Relaxed structures: amorphous SiO2/HfO2 with an oxide layer of 75% Ge and 25% Tc

Each slab has the added oxide between SiO2 below and HfO2 above. Learned potentials melted, quenched and relaxed it. DFT then relaxed only its middle, for up to 12 steps.

A slab (Ge6Hf24O115Si24Tc2), relaxed in r2SCAN:
171
Lattice="10.5 0 0 0 10.5 0 0 0 30" pbc="T T F"
O 7.251 0.693 5.296
O 0.292 7.362 5.327
O 4.544 0.043 5.38
O 9.718 9.804 5.412
O 3.735 7.748 5.521
O 1.915 9.595 5.452
O 0.119 4.393 5.745
O 5.562 2.706 5.77
Si 5.759 1.071 5.933
Si 0.486 8.895 5.896
Si 3.477 9.357 5.902
Si 8.717 0.44 6.028
O 9.642 1.796 6.026
O 4.323 5.068 6.026
Si 0.344 5.976 6.223
Si 3.5 6.407 6.483
Si 5.507 4.121 6.642
Si 10.071 3.192 6.739
O 1.92 6.02 6.701
O 6.832 5.11 6.773
O 9.479 6.137 7.153
O 5.866 0.78 7.529
O 8.721 3.647 7.504
O 0.529 8.757 7.531
O 3.595 9.379 7.53
O 8.28 10.356 7.5
Si 8.234 5.179 7.641
O 4.152 6.838 7.91
O 6.113 8.684 7.916
O 0.654 3.058 7.955
O 5.189 3.599 8.15
Si 6.819 10.139 8.183
Si 4.563 8.34 8.334
O 0.574 0.648 8.527
Si 0.458 9.596 8.903
O 7.835 5.818 9.076
Si 0.571 2.084 9.246
Si 5.509 3.443 9.701
O 1.656 8.99 9.823
O 9.643 9.412 9.811
O 6.724 10.278 9.826
O 4.282 8.547 9.878
O 7.096 3.093 9.98
O 9.663 2.138 10.06
O 1.841 2.302 10.206
O 4.526 2.287 10.218
O 5.104 4.824 10.464
Si 8.384 5.896 10.608
Si 2.999 9.143 10.676
Si 8.555 3.08 10.753
O 9.252 4.545 10.77
O 3.261 0.195 10.943
Si 3.193 1.798 10.962
O 9.251 7.183 10.97
Si 9.377 8.761 11.269
Si 6.632 10.077 11.455
O 7.17 5.873 11.662
Si 5.729 5.198 11.909
O 8.073 9.476 11.885
O 3.075 8.254 12.033
O 6.269 1.011 12.135
O 5.605 8.987 12.139
O 8.243 2.66 12.285
O 0.1 8.963 12.313
O 3.191 2.339 12.483
O 4.872 6.369 12.644
O 5.889 3.764 12.678
Si 4.51 7.958 12.73
Si 6.762 2.379 12.883
O 2.062 -0.001 13.477
Ge 0.419 9.987 13.673
O 9.659 0.727 13.93
Ge 2.805 1.507 13.973
O 8.713 6.549 14.384
O 4.254 8.216 14.366
O 6.715 2.122 14.479
O 2.356 6.166 14.562
O 4.298 1.047 14.783
O 1.636 2.461 14.815
O 0.202 9.414 15.35
Si 5.445 1.99 15.487
Tc 3.468 6.989 15.497
Ge 9.516 0.244 15.642
O 4.665 3.431 15.667
O 10.033 4.403 15.694
Tc 8.88 5.732 15.839
O 4.69 5.961 15.977
O 7.97 9.979 15.957
O 7.4 5.089 16.292
Hf 0.826 3.012 16.514
O 9.958 1.508 16.73
O 2.256 4.546 16.893
O 2.712 7.6 16.92
O 5.928 1.598 16.956
Ge 3.608 3.498 17.033
O 9.478 6.806 17.066
O 2.562 1.997 17.238
O 6.391 7.934 17.334
Ge 7.437 9.286 17.44
O 4.367 3.226 18.622
O 7.054 0.009 18.672
O 0.503 3.153 18.735
O 8.593 8.73 18.66
O 4.297 5.822 18.906
O 0.854 8.354 18.93
Hf 6.049 1.763 18.972
O 0.855 5.871 18.991
O 4.275 8.323 19.001
O 4.259 0.674 19.113
O 8.113 2.572 19.087
O 7.818 5.905 19.106
Hf 5.933 7.019 19.108
O 0.682 0.765 19.215
Hf 2.557 7.196 19.226
Hf 2.521 1.74 19.283
Hf 9.687 7.076 19.257
Ge 9.765 2.002 19.573
O 6.075 3.312 20.409
Hf 0.856 4.516 20.448
Hf 4.36 4.495 20.43
O 2.576 3.306 20.517
Hf 7.849 4.379 20.467
O 6.242 8.45 20.513
Hf 0.799 9.629 20.492
Hf 4.372 9.686 20.478
Hf 7.846 9.68 20.476
O 9.375 0.637 20.81
O 2.556 8.54 20.759
O 9.58 8.491 20.84
O 2.56 0.507 20.945
O 6.134 0.552 20.911
O 9.7 3.286 20.864
O 2.604 5.833 20.893
O 6.008 5.77 20.919
O 9.618 5.779 20.913
O 0.826 4.661 22.582
O 4.325 4.659 22.58
O 7.823 4.661 22.583
O 0.827 9.911 22.579
O 4.324 9.908 22.581
O 7.823 9.911 22.578
O 0.826 1.938 22.775
O 4.324 1.935 22.776
O 7.824 1.937 22.774
O 0.824 7.186 22.774
O 4.324 7.183 22.775
O 7.824 7.186 22.775
Hf 2.574 0.821 23.066
Hf 6.074 0.82 23.066
Hf 9.574 0.823 23.062
Hf 2.573 6.07 23.064
Hf 6.073 6.07 23.066
Hf 9.573 6.071 23.066
Hf 0.826 3.406 24.166
Hf 4.325 3.405 24.164
Hf 7.825 3.406 24.166
Hf 0.826 8.656 24.162
Hf 4.325 8.654 24.165
Hf 7.825 8.656 24.162
O 2.575 4.697 24.537
O 6.072 4.697 24.538
O 9.574 4.699 24.539
O 2.574 9.947 24.538
O 6.075 9.947 24.537
O 9.574 9.949 24.532
O 2.575 2.256 24.593
O 6.075 2.256 24.592
O 9.574 2.258 24.59
O 2.574 7.506 24.589
O 6.075 7.506 24.591
O 9.574 7.509 24.59

A slab (Ge6Hf24O115Si24Tc2), relaxed in r2SCAN:
171
Lattice="10.5 0 0 0 10.5 0 0 0 30" pbc="T T F"
O 6.674 5.241 5.25
O 9.338 4.465 5.39
O 5.724 2.921 5.494
O 8.583 6.984 5.479
O 5.652 0.36 5.623
O 3.814 4.537 5.705
O 0.122 8.522 5.721
O 7.84 9.416 5.718
O 0.932 2.723 5.766
Si 5.435 4.437 5.949
Si 8.158 5.497 5.879
O 5.369 8.294 5.87
O 1.144 0.239 5.964
O 3.397 1.702 6.057
O 3.029 6.829 6.086
Si 9.041 8.372 6.136
Si 5.002 1.686 6.24
Si 0.051 3.935 6.344
Si 6.322 9.556 6.284
Si 1.845 1.586 6.467
O 1.177 5.092 6.566
O 2.973 9.179 6.611
Si 1.333 9.261 6.568
Si 2.759 5.348 6.668
Si 4.019 7.942 6.702
O 5.596 4.886 7.511
O 8.157 5.403 7.507
O 9.838 3.473 7.739
O 5.412 1.902 7.785
O 8.956 8.503 7.757
O 6.14 9.698 7.902
O 1.737 1.59 8.086
O 4.577 7.365 8.138
O 0.969 8.95 8.125
O 3.217 5.222 8.25
Si 8.679 4.283 8.557
Si 4.744 5.787 8.564
O 9.903 0.354 8.819
Si 9.995 9.21 8.77
O 7.448 3.324 9.015
Si 6.278 2.239 9.113
Si 0.753 1.153 9.336
Si 6.11 9.961 9.482
O 6.929 0.858 9.677
O 9.353 4.965 9.855
O 5.24 2.876 10.143
O 5.254 5.729 10.058
O 9.701 8.607 10.201
O 4.67 10.26 10.214
O 1.462 0.023 10.316
O 0.398 2.4 10.336
O 6.728 8.701 10.297
O 2.891 2.945 11.154
Si 8.989 5.227 11.41
Si 4.445 2.929 11.527
O 7.389 5.098 11.493
Si 5.846 5.532 11.551
Si 9.625 8.236 11.749
Ge 1.326 2.595 11.839
O 9.684 6.632 11.847
Si 4.503 10.45 11.839
Si 6.639 8.449 11.914
Si 1.512 10.176 11.906
O 4.985 4.32 12.246
O 5.917 7.015 12.242
O 4.69 1.508 12.312
O 3.057 9.832 12.252
O 8.189 8.629 12.417
O 0.487 8.942 12.392
O 9.589 4.183 12.485
O 5.691 9.597 12.556
O 1.105 1.042 12.676
O 1.334 3.726 13.128
Si 0.023 4.598 13.804
O 1.099 5.899 13.93
O 9.181 5.391 14.617
Ge 1.166 7.394 14.707
O 2.698 8.245 14.719
O 0.066 3.46 15.144
O 10.152 8.069 15.23
O 0.794 0.764 15.747
Ge 8.332 5.865 16.035
O 7.378 2.151 16.179
O 7.422 7.378 16.26
Tc 0.604 2.317 16.393
Ge 3.171 7.969 16.428
O 4.377 6.743 16.55
O 1.531 7.181 16.687
O 7.099 4.935 16.845
O 5.966 10.494 16.788
Ge 10.332 7.813 17.01
O 2.032 2.8 17.154
Tc 6.489 1.459 17.399
O 9.593 6.215 17.383
Hf 6.06 6.593 17.512
O 3.429 9.269 17.494
O 9.805 2.334 17.556
O 9.836 9.327 17.618
O 5.163 2.578 17.763
O 7.65 1.262 18.795
O 5.694 8.032 19.05
O 5.539 5.23 19.112
O 2.725 0.696 19.24
O 8.15 4.244 19.323
O 0.316 7.58 19.323
O 5.248 0.585 19.375
O 0.182 4.179 19.403
O 8.239 7.605 19.358
Hf 4.024 9.373 19.425
Hf 3.907 2.274 19.522
O 3.167 4.239 19.515
O 3.248 7.319 19.517
O 10.3 0.679 19.583
Hf 9.351 2.559 19.643
Hf 9.369 5.893 19.649
Hf 9.5 9.261 19.588
Ge 3.994 5.774 20.031
Hf 1.398 0.627 20.837
Hf 6.722 4.324 20.77
Hf 6.741 7.815 20.793
O 7.836 9.659 20.755
Hf 6.619 0.761 20.85
Hf 1.504 4.123 20.915
Hf 1.586 7.581 20.912
O 2.578 9.373 20.899
O 7.807 2.431 21.042
O 2.537 2.354 21.083
O 5.256 2.588 21.078
O 7.821 5.97 21.128
O 0.046 2.492 21.335
O 2.618 5.825 21.326
O 0.07 5.95 21.319
O 5.254 6.025 21.336
O 0.112 9.308 21.32
O 5.325 9.392 21.3
O 1.197 0.695 22.971
O 6.446 0.687 22.966
O 1.191 4.204 22.968
O 6.44 4.19 22.962
O 1.199 7.709 22.978
O 6.447 7.685 22.969
O 3.916 0.693 23.163
O 9.166 0.694 23.167
O 3.911 4.193 23.154
O 9.163 4.199 23.161
O 3.917 7.696 23.166
O 9.169 7.698 23.173
Hf 5.027 2.444 23.443
Hf 10.276 2.448 23.448
Hf 5.031 5.942 23.445
Hf 5.032 9.444 23.45
Hf 10.281 5.948 23.457
Hf 10.285 9.448 23.462
Hf 7.689 4.192 24.55
Hf 2.443 0.697 24.556
Hf 7.692 0.691 24.554
Hf 2.443 4.197 24.551
Hf 2.449 7.698 24.561
Hf 7.694 7.691 24.558
O 6.391 2.443 24.92
O 1.142 2.456 24.922
O 6.396 5.936 24.923
O 1.15 5.952 24.931
O 6.397 9.44 24.927
O 1.148 9.456 24.942
O 3.586 2.447 24.973
O 8.834 2.445 24.973
O 3.593 5.943 24.972
O 8.838 5.941 24.982
O 3.592 9.448 24.978
O 8.838 9.445 24.984

A slab (Ge6Hf24O115Si24Tc2), relaxed in r2SCAN:
171
Lattice="10.5 0 0 0 10.5 0 0 0 30" pbc="T T F"
O 9.456 5.36 5.303
O 6.75 5.894 5.325
O 4.896 7.964 5.299
O 4.37 0.25 5.6
O 0.571 7.324 5.6
O 1.628 4.806 5.686
O 2.514 9.02 5.701
O 4.18 5.397 5.757
Si 5.356 6.507 5.918
O 3.513 2.834 6.045
Si 0.357 5.767 6.039
Si 4.083 9.208 6.024
O 6.089 2.103 6.066
Si 8.049 5.33 6.13
O 0.042 10.028 6.054
Si 1.043 8.726 6.26
Si 4.574 1.642 6.418
Si 3.06 4.377 6.358
O 7.927 3.803 6.639
O 8.487 1.21 6.835
Si 7.349 2.369 7.047
Si 9.803 0.37 7.258
O 8.207 6.273 7.451
O 5.62 6.753 7.501
O 4.476 9.098 7.604
O 0.142 5.611 7.66
O 1.114 8.47 7.852
O 4.504 1.344 8.022
O 0.369 1.413 7.962
O 2.906 4.525 7.982
Si 4.758 7.742 8.438
O 9.441 9.755 8.386
O 6.78 2.412 8.583
Si 9.351 6.058 8.565
O 3.315 7.041 8.605
Si 0.017 8.71 9.01
Si 5.586 1.544 9.184
Si 2.88 5.583 9.196
O 9.587 7.461 9.297
Si 10.471 1.822 9.535
O 6.445 0.223 9.572
O 0.429 3.333 9.725
O 8.915 1.437 9.91
O 9.267 5.115 9.874
O 5.484 7.768 9.899
O 1.461 5.696 9.972
O 3.942 4.903 10.229
O 0.895 8.991 10.349
O 4.998 2.383 10.402
Si 7.748 0.515 10.543
Si 0.246 4.739 10.48
O 0.771 1.092 10.702
Si 4.134 3.538 11.088
O 3.284 8.016 11.098
O 8.03 9.57 11.299
O 2.887 0.049 11.392
O 2.711 2.812 11.379
Si 4.859 7.88 11.411
Si 2.133 9.092 11.393
Si 2.014 1.385 11.678
O 6.976 1.08 11.919
O 0.289 4.78 12.095
O 5.483 9.198 12.101
Si 6.842 10.008 12.401
O 4.81 4.046 12.464
O 5.04 6.668 12.503
O 1.722 8.808 12.917
O 2.693 5.561 12.964
O 1.481 1.42 13.194
Si 4.29 5.398 13.206
Si 1.174 5.203 13.408
O 9.61 8.816 13.623
O 7.057 9.87 13.992
Ge 0.679 8.248 14.15
O 0.547 6.496 14.167
O 1.162 3.975 14.462
Ge 1.85 2.371 14.598
O 3.612 2.561 14.668
O 4.565 5.183 14.82
Ge 8.332 9.026 14.754
O 7.792 7.313 14.981
O 8.662 4.666 15.629
O 1.072 8.958 15.664
Ge 4.396 3.679 15.751
O 1.173 1.521 15.91
O 8.939 9.76 16.165
Tc 8.258 6.15 16.274
O 5.808 3.363 16.629
O 3.468 10.458 16.555
Hf 1.48 10.38 16.953
O 3.021 3.323 17.098
O 6.046 8.591 17.107
O 7.061 1.209 17.243
O 9.547 6.862 17.164
Ge 4.379 9.116 17.154
O 6.905 5.998 17.282
O 3.169 7.862 17.319
Ge 8.443 0.228 17.547
O 10.053 0.941 17.911
Hf 6.482 2.779 18.503
O 2.137 1.281 18.736
O 8.332 3.894 18.661
O 8.308 9.365 18.741
Tc 3.034 2.899 18.847
O 4.569 4.04 18.771
O 1.113 9.22 18.774
O 1.185 3.608 18.979
Hf 6.401 7.888 19.042
O 4.503 9.34 18.966
O 4.59 1.712 19.137
O 1.145 6.576 19.148
O 4.745 6.716 19.24
Hf 9.788 2.573 19.286
O 8.153 6.836 19.348
Hf 2.888 7.721 19.322
Hf 9.966 7.808 19.391
O 8.025 1.53 19.469
O 6.458 3.919 20.373
O 2.985 3.79 20.509
Hf 8.114 5.129 20.524
Hf 4.621 0.083 20.602
Hf 1.133 5.094 20.57
Hf 4.792 5.16 20.569
O 6.458 9.152 20.573
Hf 1.269 10.41 20.571
Hf 8.07 10.409 20.647
O 9.864 3.993 20.763
O 2.829 9.107 20.797
O 9.929 9.214 20.785
O 10.15 1.277 20.901
O 2.912 6.288 21.002
O 9.992 6.466 21.023
O 2.907 1.117 21.127
O 6.324 1.068 21.145
O 6.426 6.347 21.099
O 1.173 5.232 22.706
O 4.68 5.233 22.708
O 8.174 5.229 22.71
O 1.173 10.482 22.706
O 4.683 10.482 22.707
O 8.174 10.48 22.71
O 1.173 2.506 22.899
O 4.676 2.507 22.901
O 8.173 2.505 22.907
O 1.175 7.757 22.898
O 4.678 7.757 22.902
O 8.176 7.756 22.904
Hf 2.925 1.393 23.19
Hf 6.424 1.39 23.195
Hf 9.923 1.39 23.193
Hf 2.926 6.643 23.19
Hf 6.426 6.64 23.194
Hf 9.924 6.641 23.192
Hf 1.175 3.977 24.288
Hf 4.675 3.976 24.29
Hf 8.174 3.976 24.293
Hf 1.177 9.227 24.288
Hf 4.679 9.227 24.291
Hf 8.177 9.226 24.293
O 2.926 0.019 24.659
O 6.425 0.017 24.669
O 9.925 0.018 24.665
O 2.923 2.829 24.714
O 6.422 2.826 24.72
O 9.925 2.828 24.717
O 2.924 5.269 24.66
O 6.424 5.267 24.667
O 9.923 5.269 24.664
O 2.926 8.079 24.715
O 6.427 8.075 24.72
O 9.928 8.078 24.716

A slab (Ge6Hf24O115Si24Tc2), relaxed in r2SCAN:
171
Lattice="10.5 0 0 0 10.5 0 0 0 30" pbc="T T F"
O 3.771 7.743 5.331
O 9.585 5.311 5.435
O 9.933 0.17 5.609
O 9.465 2.635 5.558
O 1.26 6.575 5.608
O 5.697 9.625 5.612
O 1.648 9.165 5.709
O 7.476 1.032 5.972
Si 2.315 7.725 6.027
O 9.752 8.157 5.988
O 6.062 6.858 6.102
Si 5.131 8.196 6.118
Si 10.224 6.617 6.173
Si 9.016 1.282 6.326
O 4.958 1.707 6.309
Si 0.182 9.459 6.325
Si 6.038 0.501 6.435
Si 9.757 3.975 6.363
O 5.662 4.224 6.677
O 0.708 3.971 7.08
Si 4.71 3.021 7.247
O 3.136 3.356 7.274
Si 5.891 5.716 7.277
O 8.655 4.036 7.551
O 2.402 7.455 7.638
O 9.818 6.382 7.744
O 4.741 8.423 7.689
O 9.345 1.273 7.946
O 0.458 9.829 7.901
O 6.136 0.165 7.994
Si 1.774 3.389 8.145
O 4.539 5.926 8.168
O 7.151 5.95 8.265
Si 8.667 5.42 8.385
Si 3.788 7.325 8.444
O 1.317 1.88 8.576
Si 0.189 0.711 8.735
O 5.104 2.772 8.791
Si 5.416 1.083 9.197
O 4.038 0.228 9.508
O 1.898 4.263 9.57
O 8.842 5.206 9.934
O 3.784 7.877 9.94
O 10.457 0.406 10.268
O 6.338 0.929 10.532
Si 3.742 9.423 10.472
O 2.182 9.496 10.863
Si 1.644 4.578 11.173
O 0.332 5.492 11.393
Si 9.229 5.619 11.418
Si 0.817 10.136 11.4
O 4.903 9.495 11.609
Si 6.253 10.398 11.81
O 8.696 7.072 11.89
O 7.593 9.486 11.941
O 1.476 3.179 11.986
O 10.304 9.055 11.992
O 2.762 5.41 12.055
O 8.5 4.512 12.348
O 1.286 0.682 12.494
Si 8.838 8.579 12.48
O 3.71 1.928 12.686
Si 2.091 2.004 12.893
O 6.039 0.751 13.176
Si 2.598 5.646 13.669
Si 7.786 4.577 13.79
O 6.221 4.941 13.813
Si 4.712 1.371 13.872
O 1.051 5.279 14.082
O 8.926 8.587 14.107
O 2.784 7.176 14.219
O 9.427 0.679 14.26
O 7.799 3.056 14.401
O 1.851 1.972 14.509
O 3.58 4.694 14.517
O 3.896 0.163 14.63
O 8.633 5.677 14.645
Ge 9.11 2.162 15.034
O 5.105 2.511 14.951
O 1.162 9.642 15.001
Ge 5.175 4.266 15.076
Ge 9.871 9.65 15.14
O 10.344 3.452 15.218
Ge 10.267 5.682 15.201
Ge 2.311 0.47 15.35
O 5.424 7.603 15.52
O 0.288 7.334 15.674
Ge 2.056 7.407 15.81
O 3.12 8.746 16.444
O 5.766 4.809 16.609
O 1.883 3.27 16.679
O 5.771 9.951 16.737
O 9.357 1.99 16.785
Tc 4.881 8.511 16.802
O 9.338 9.788 16.759
O 10.062 5.085 16.895
O 2.375 0.775 17.019
O 2.513 6.241 17.014
Tc 0.288 3.29 17.108
O 5.101 7.376 18.177
O 0.416 1.979 18.456
O 7.933 4.24 18.549
Hf 6.163 5.334 18.534
Hf 9.219 0.116 18.601
O 7.614 1.511 18.737
O 0.634 4.326 18.718
O 7.723 6.762 18.697
O 7.458 9.524 18.684
O 4.214 9.621 18.68
O 4.162 4.785 18.834
O 0.717 9.92 18.82
O 4.264 1.71 18.865
O 0.602 6.906 18.925
Hf 2.547 0.324 18.98
Hf 2.33 5.603 18.963
Hf 9.394 5.653 19.117
Hf 5.931 0.374 19.156
Hf 7.778 2.921 20.191
Hf 4.223 3.164 20.222
O 6.059 4.086 20.201
Hf 7.593 8.168 20.216
Hf 0.644 8.419 20.241
Hf 0.621 2.925 20.338
Hf 4.287 8.229 20.293
O 9.328 9.346 20.269
O 2.354 4.089 20.422
O 2.699 6.811 20.521
O 2.506 9.331 20.478
O 2.267 1.56 20.615
O 9.477 1.578 20.635
O 9.462 4.177 20.555
O 5.872 6.845 20.637
O 5.897 9.442 20.627
O 5.991 1.635 20.746
O 9.328 6.876 20.744
O 0.677 2.744 22.349
O 4.183 2.744 22.343
O 7.681 2.745 22.346
O 0.682 7.995 22.359
O 4.184 7.996 22.359
O 7.685 7.998 22.36
O 0.681 0.218 22.546
O 4.182 0.216 22.545
O 0.683 5.469 22.547
O 4.183 5.47 22.542
O 7.682 5.472 22.547
O 7.682 0.217 22.553
Hf 2.432 1.334 22.829
Hf 5.931 1.332 22.831
Hf 9.431 1.335 22.835
Hf 2.433 6.586 22.84
Hf 5.932 6.587 22.839
Hf 9.433 6.588 22.841
Hf 0.681 3.998 23.933
Hf 4.182 3.997 23.927
Hf 7.68 3.996 23.931
Hf 7.682 9.249 23.946
Hf 0.682 9.252 23.942
Hf 4.181 9.251 23.942
O 2.433 2.705 24.298
O 5.93 2.703 24.3
O 9.428 2.705 24.306
O 2.432 7.957 24.313
O 5.933 7.955 24.315
O 9.435 7.957 24.316
O 2.433 5.145 24.36
O 5.929 5.144 24.36
O 9.431 5.145 24.361
O 2.431 10.401 24.363
O 5.928 10.398 24.367
O 9.433 10.4 24.367

A slab (Ge6Hf24O115Si24Tc2), relaxed in r2SCAN:
171
Lattice="10.5 0 0 0 10.5 0 0 0 30" pbc="T T F"
O 0.125 0.099 5.23
O 0.422 7.996 5.288
O 2.744 9.601 5.437
O 8.546 9.056 5.534
O 8.246 1.367 5.655
Si 1.164 9.407 5.696
O 7.656 3.997 5.839
O 8.871 6.288 5.797
Si 9.131 0.048 5.937
Si 9.46 7.758 6.018
O 4.395 0.877 6.387
O 6.388 6.367 6.374
O 4.925 8.612 6.452
Si 7.792 2.586 6.644
Si 7.702 5.45 6.573
Si 3.871 9.848 6.622
O 3.899 6.18 7.094
Si 5.206 7.167 7.135
O 3.931 3.467 7.198
O 6.352 2.299 7.298
O 1.158 9.436 7.308
Si 4.771 2.083 7.43
O 9.299 10.493 7.566
O 9.624 7.905 7.653
O 8.867 2.793 7.855
Si 3.706 4.853 8.03
Si 10.282 9.322 8.114
O 7.91 5.144 8.179
O 3.472 9.816 8.21
O 2.251 5.004 8.729
O 5.641 7.363 8.7
O 4.45 1.598 8.943
Si 8.786 3.986 8.966
O 5.045 4.843 8.955
O 10.281 4.442 9.411
O 1.812 2.65 9.503
O 10.469 9.493 9.672
Si 1.326 4.19 9.755
Si 3.511 9.785 9.842
Si 5.489 6.122 9.855
Si 3.258 2.066 9.988
O 8.122 3.369 10.298
O 2.865 0.615 10.55
O 6.912 1.053 10.534
O 5.025 9.755 10.453
O 6.923 6.002 10.565
O 2.664 8.599 10.559
O 3.92 3.214 10.926
O 9.492 1.113 11.006
Si 8.118 1.969 11.105
O 4.318 5.919 11.056
Si 10.007 10.075 11.097
O 1.843 4.697 11.219
Si 5.859 0.225 11.427
Si 3.445 4.625 11.608
O 8.841 9.078 11.616
Si 1.835 8.655 11.974
O 0.798 9.918 12.034
Si 7.487 5.941 12.094
O 1.009 7.282 12.18
O 9.065 5.791 12.322
O 5.019 1.26 12.395
O 6.584 9.891 12.573
O 7.819 2.299 12.655
O 7.057 7.381 12.697
O 6.688 4.724 12.827
Si 7.746 8.828 12.768
O 3.588 4.355 13.217
O 2.814 8.873 13.266
Si 7.162 3.4 13.627
Hf 10.455 6.478 13.634
O 2.79 1.246 13.659
Tc 4.368 1.367 14.151
O 1.06 4.979 14.247
O 8.459 9.036 14.213
O 5.84 2.78 14.402
Ge 2.759 5.093 14.581
O 3.337 6.71 14.599
O 8.309 3.786 14.712
Si 2.484 8.093 14.666
O 5.019 10.32 14.663
O 0.91 7.834 14.825
O 8.617 6.585 15.067
O 6.043 7.91 15.284
Ge 7.792 8.126 15.568
O 4.029 1.955 15.782
Ge 8.08 5.062 15.9
O 3.218 8.849 15.939
O 1.441 0.347 16.033
O 3.453 4.443 16.122
Ge 4.96 9.031 16.058
O 6.391 5.029 16.232
Hf 5.424 3.349 16.612
O 1.295 5.691 17.133
O 8.011 8.749 17.118
O 6.669 2.03 17.2
O 9.077 5.048 17.241
O 0.816 8.674 17.543
O 5.398 9.552 17.6
Tc 1.248 10.273 17.587
Ge 2.784 5.078 17.689
O 10.477 0.792 18.289
O 4.981 3.525 18.547
O 3.673 6.28 18.547
Hf 10.379 5.745 18.552
O 2.571 0.339 18.697
O 2.488 3.663 18.792
O 6.441 6.865 18.916
Hf 6.926 8.805 18.909
O 10.335 3.641 18.969
O 9.125 7.265 19.025
O 7.681 0.273 19.113
Hf 6.595 2.045 19.199
O 7.456 3.936 19.268
Hf 1.098 2.208 19.431
O 1.227 7.101 19.682
Ge 6.58 5.438 19.835
O 5.286 9.367 20.105
Hf 3.05 6.98 20.343
O 4.975 1.778 20.387
Hf 3.869 3.633 20.44
O 0.028 9.466 20.504
Hf 3.845 0.009 20.579
Hf 9.04 0.209 20.631
Hf 9.083 3.767 20.641
O 10.171 5.455 20.646
O 5.091 5.197 20.69
O 10.261 1.94 20.826
Hf 9.86 7.591 20.774
O 2.485 1.987 20.933
O 7.988 8.876 20.942
O 7.745 2.017 21.014
O 2.708 8.914 21.047
O 2.555 5.214 21.077
O 7.744 5.456 21.143
O 3.712 0.168 22.685
O 8.965 0.169 22.696
O 3.713 3.675 22.69
O 8.964 3.672 22.697
O 3.712 7.168 22.687
O 8.965 7.166 22.696
O 1.186 0.168 22.883
O 6.437 0.169 22.886
O 1.183 3.672 22.877
O 6.438 3.67 22.887
O 1.182 7.165 22.883
O 6.436 7.169 22.889
Hf 2.302 1.921 23.164
Hf 7.555 1.919 23.177
Hf 2.303 5.419 23.169
Hf 7.555 5.421 23.18
Hf 2.3 8.917 23.166
Hf 7.553 8.919 23.179
Hf 4.963 0.168 24.271
Hf 10.22 0.167 24.277
Hf 4.966 3.669 24.274
Hf 10.221 3.668 24.278
Hf 4.962 7.169 24.275
Hf 10.218 7.166 24.281
O 3.67 1.92 24.639
O 3.668 5.428 24.648
O 3.669 8.92 24.64
O 8.925 8.92 24.65
O 0.867 1.921 24.694
O 6.111 1.919 24.698
O 8.924 1.919 24.651
O 0.867 5.414 24.701
O 6.11 5.417 24.702
O 8.922 5.425 24.657
O 0.868 8.916 24.7
O 6.111 8.919 24.702
